Relaxed structures from a DFT study of these cases:
- solid Ga(MeCN)Cl3; molecular crystal
- gaseous Ga(MeCN)Cl3

They can include metastable forms, forms that only their symmetry keeps from distorting, and reference structures, such as a clean host or a free molecule. Many lattices were held, and may come from another functional.

The crystal (GaC2H3NCl3), relaxed in rev-vdW-DF2 with the lattice free:
{"group": "P2_1/c", "cell": {"a": 7.295, "b": 9.13, "c": 13.194, "beta": 123.56}, "sites": [["C", "4e", 0.1985, 0.1505, 0.9487], ["C", "4e", 0.2588, 0.212, 0.5115], ["Cl", "4e", 0.2428, 0.7499, 0.501], ["Cl", "4e", 0.2471, 0.0908, 0.2532], ["Cl", "4e", 0.2681, 0.5928, 0.2601], ["Ga", "4e", 0.3968, 0.5895, 0.1462], ["H", "4e", 0.0312, 0.1587, 0.8659], ["H", "4e", 0.2043, 0.0644, 0.0089], ["H", "4e", 0.3152, 0.1241, 0.923], ["N", "4e", 0.3078, 0.1009, 0.5622]]}

A free molecule (2 C, 3 Cl, 1 Ga, 3 H and 1 N atoms), relaxed in rev-vdW-DF2:
10
pbc="F F F"
H -0.559 -2.243 -1.662
H -1.791 -0.983 -1.983
H -1.931 -2.024 -0.531
Cl -0.277 2.849 2.015
Cl 2.532 2.399 -0.299
Cl 2.245 0.27 2.673
C -0.451 -0.552 -0.439
N 0.171 0.21 0.167
C -1.228 -1.505 -1.197
Ga 1.287 1.579 1.256

A free molecule (2 C, 3 Cl, 1 Ga, 3 H and 1 N atoms), relaxed in rev-vdW-DF2:
10
pbc="F F F"
H 1.52 2.152 -1.079
H 1.569 0.789 -2.242
H 2.625 0.769 -0.793
Cl -0.53 -2.256 2.625
Cl -2.689 -2.217 -0.338
Cl -2.789 0.572 2.039
C 0.602 0.391 -0.433
N -0.228 -0.148 0.164
C 1.638 1.064 -1.18
Ga -1.718 -1.115 1.237
